Relaxed surfaces of MgPdSb (F-43m)

Miller indices refer to the conventional cell with roughly a = 6.3 Å. A slab's termination, or an adsorbate's site, needn't be the most stable one. Unless it was free, the lattice is the bulk crystal's, which may come from another functional.

A (111) slab (4 Mg, 4 Pd and 4 Sb atoms), relaxed in r2SCAN with the first 6 atoms held:
12
Lattice="4.4511 0 0 -2.2255 3.8547 0 0 0 27.04" pbc="T T F"
Sb 2.226 1.285 10.794
Pd 0 0 11.703
Mg 0 2.57 12.611
Sb 0 0 14.429
Pd 0 2.57 15.337
Mg 2.226 1.285 16.246
Sb 0 2.57 7.364
Pd 2.226 1.285 8.089
Mg 0 0 8.997
Sb 0 2.57 18.148
Pd 2.226 1.285 18.876
Mg 0 0 19.534

A (110) slab (7 Mg, 7 Pd and 7 Sb atoms), relaxed in r2SCAN:
21
Lattice="4.4511 0 0 0 6.2948 0 0 0 27.6732" pbc="T T F"
Sb 0 3.138 7.091
Mg 0 0.088 7.33
Pd 2.226 1.681 7.314
Mg 2.226 3.16 9.431
Pd 0 4.678 9.377
Sb 2.226 6.276 9.378
Pd 2.226 1.543 11.617
Sb 0 3.109 11.626
Mg 0 6.27 11.608
Mg 2.226 3.12 13.837
Pd 0 4.692 13.837
Sb 2.226 6.267 13.837
Sb 0 3.109 16.047
Pd 2.226 1.543 16.056
Mg 0 6.27 16.065
Mg 2.226 3.16 18.242
Pd 0 4.678 18.296
Sb 2.226 6.276 18.295
Mg 0 0.088 20.344
Pd 2.226 1.681 20.359
Sb 0 3.138 20.582

A (331) slab (10 Mg, 10 Pd and 10 Sb atoms), relaxed in r2SCAN with the first 12 atoms held:
30
Lattice="4.4511 0 0 2.2255 9.7009 0 0 0 28.0392" pbc="T T F"
Sb 4.451 4.085 11.492
Pd 2.226 2.553 11.853
Mg 4.451 1.021 12.214
Sb 2.226 7.659 12.936
Pd 4.451 6.127 13.298
Mg 2.226 4.595 13.659
Sb 2.226 1.532 14.381
Pd 0 0 14.742
Mg 4.451 8.169 15.103
Sb 4.451 5.106 15.825
Pd 2.226 3.574 16.186
Mg 4.451 2.042 16.547
Sb 4.458 2.935 7.245
Pd 2.233 1.621 7.704
Mg 0.007 0.008 8.022
Sb 2.227 6.651 8.57
Pd 4.457 5.088 8.872
Mg 2.231 3.659 9.363
Sb 2.228 0.478 10.08
Pd 2.23 8.632 10.444
Mg 4.456 7.079 10.713
Sb 2.224 8.691 17.28
Pd 4.45 7.156 17.617
Mg 2.226 5.682 17.92
Sb 2.226 2.56 18.838
Pd 4.453 1.084 18.988
Mg 4.453 9.207 19.325
Pd 2.225 4.844 20.331
Sb 4.448 6.366 20.273
Mg 4.452 3.439 20.449

A (100) slab (10 Mg, 10 Pd and 10 Sb atoms), relaxed in r2SCAN:
30
Lattice="6.2948 0 0 0 6.2948 0 0 0 30.0569" pbc="T T F"
Pd 1.574 4.721 7.506
Sb 3.205 0.056 8.689
Sb 6.237 3.091 8.689
Mg 6.267 0.027 8.826
Mg 3.175 3.12 8.826
Pd 1.574 1.574 10.29
Pd 4.721 4.721 10.293
Mg 0.003 3.149 11.831
Mg 3.144 6.293 11.831
Sb 3.145 3.149 11.896
Sb 0.002 6.294 11.896
Pd 4.721 1.574 13.437
Pd 1.574 4.721 13.446
Sb 3.148 0 15.028
Mg 6.292 0 15.028
Sb 0 3.147 15.028
Mg 3.15 3.147 15.028
Pd 1.574 1.574 16.61
Pd 4.721 4.721 16.62
Sb 0.002 0.001 18.161
Mg 3.144 0.002 18.226
Mg 0.003 3.146 18.226
Sb 3.145 3.146 18.161
Pd 4.721 1.574 19.764
Pd 1.574 4.721 19.767
Mg 3.175 3.174 21.231
Mg 6.267 6.268 21.231
Sb 6.237 3.204 21.368
Sb 3.205 6.239 21.368
Pd 1.574 1.574 22.551

A (311) slab (8 Mg, 8 Pd and 8 Sb atoms), relaxed in r2SCAN with the first 10 atoms held:
24
Lattice="4.4511 0 0 -2.2255 7.3813 0 0 0 29.0291" pbc="T T F"
Sb 2.226 6.039 11.43
Mg 2.226 0.671 12.379
Pd 0 5.368 12.854
Sb 0 2.684 13.328
Mg 2.226 4.697 14.277
Pd 2.226 2.013 14.752
Sb 0 6.71 15.226
Mg 0 1.342 16.175
Pd 2.226 6.039 16.65
Sb 2.226 3.355 17.124
Pd 2.226 0.559 7.418
Sb 0 5.369 7.691
Mg 2.226 7.355 8.685
Pd 2.226 4.703 9.011
Sb 2.226 2.057 9.542
Mg 0 4.054 10.468
Pd 0 1.374 10.97
Mg 0 5.319 18.023
Pd 0 2.706 18.544
Sb 0 0.049 19.037
Mg 2.226 2.019 19.971
Pd 0 6.553 20.297
Sb 0 3.811 21.085
Mg 2.226 5.447 21.223

A (211) slab (10 Mg, 10 Pd and 10 Sb atoms), relaxed in r2SCAN with the first 9 atoms held:
30
Lattice="4.4511 0 0 0 10.9029 0 0 0 27.1692" pbc="T T F"
Pd 0 0.909 12.3
Mg 0 3.634 12.3
Sb 0 9.086 12.3
Mg 2.226 0 13.585
Sb 2.226 5.451 13.585
Pd 2.226 8.177 13.585
Sb 0 1.817 14.869
Pd 0 4.543 14.869
Mg 0 7.269 14.869
Sb 0 1.803 7.227
Pd 0 4.387 7.396
Pd 2.226 0.893 8.405
Mg 2.226 3.584 8.538
Sb 2.226 9.127 8.566
Mg 0 0.008 9.719
Pd 0 8.19 9.705
Sb 0 5.479 9.752
Sb 2.226 1.797 10.995
Pd 2.226 4.547 11.042
Mg 2.226 7.278 11.028
Mg 2.226 3.583 16.072
Pd 2.226 0.94 16.17
Sb 2.226 9.149 16.189
Pd 0 8.157 17.325
Mg 0 0.064 17.468
Sb 0 5.452 17.528
Mg 2.226 7.088 18.355
Pd 2.226 4.313 18.56
Sb 2.226 1.518 18.912
Mg 0 3.096 19.319
